Relaxed crystal structures

NaSnP (P63mc), relaxed in vdW-DF3-opt2:
{"group": "P6_3mc", "cell": {"a": 3.906, "c": 11.521}, "sites": [["Na", "2b", "1/3", "2/3", 0], ["Sn", "2a", 0, 0, 0.2212], ["P", "2b", "1/3", "2/3", 0.3369]]}

NaZnP (P4/nmm), relaxed in vdW-DF3-opt2:
{"group": "P4/nmm", "origin": 2, "cell": {"a": 4.028, "c": 6.854}, "sites": [["Na", "2c", 0.25, 0.25, 0.6439], ["Zn", "2a", 0.75, 0.25, 0], ["P", "2c", 0.25, 0.25, 0.2148]]}

LiZnP (F-43m), relaxed in vdW-DF3-opt2:
{"group": "F-43m", "cell": {"a": 5.709}, "sites": [["Li", "4b", 0.5, 0.5, 0.5], ["Zn", "4a", 0, 0, 0], ["P", "4c", 0.25, 0.25, 0.25]]}

TiIrP (F-43m), relaxed in vdW-DF3-opt2:
{"group": "F-43m", "cell": {"a": 5.771}, "sites": [["Ti", "4b", 0.5, 0.5, 0.5], ["P", "4a", 0, 0, 0], ["Ir", "4c", 0.25, 0.25, 0.25]]}

RuAsP (Pmn21), relaxed in vdW-DF3-opt2:
{"group": "Pmn2_1", "cell": {"a": 2.94, "b": 6.07, "c": 5.292}, "sites": [["Ru", "2a", 0, 0.7361, 0.007], ["As", "2a", 0, 0.1216, 0.1609], ["P", "2a", 0, 0.3852, 0.8274]]}

OsAsP (Pmn21), relaxed in vdW-DF3-opt2:
{"group": "Pmn2_1", "cell": {"a": 2.984, "b": 5.295, "c": 6.073}, "sites": [["Os", "2a", 0, 0.7329, 0.995], ["As", "2a", 0, 0.9116, 0.371], ["P", "2a", 0, 0.5766, 0.6341]]}

RePS (Pmn21), relaxed in vdW-DF3-opt2:
{"group": "Pmn2_1", "cell": {"a": 3.025, "b": 5.107, "c": 5.923}, "sites": [["Re", "2a", 0, 0.7548, 0.997], ["S", "2a", 0, 0.915, 0.3765], ["P", "2a", 0, 0.5758, 0.6366]]}

OsSbP (Pmn21), relaxed in vdW-DF3-opt2:
{"group": "Pmn2_1", "cell": {"a": 3.085, "b": 5.583, "c": 6.319}, "sites": [["Os", "2a", 0, 0.7117, 0.99], ["Sb", "2a", 0, 0.9124, 0.3695], ["P", "2a", 0, 0.5631, 0.6398]]}

IrSiP (Pmn21), relaxed in vdW-DF3-opt2:
{"group": "Pmn2_1", "cell": {"a": 2.863, "b": 5.303, "c": 6.025}, "sites": [["Ir", "2a", 0, 0.7412, 0.999], ["Si", "2a", 0, 0.9109, 0.3671], ["P", "2a", 0, 0.5884, 0.6238]]}
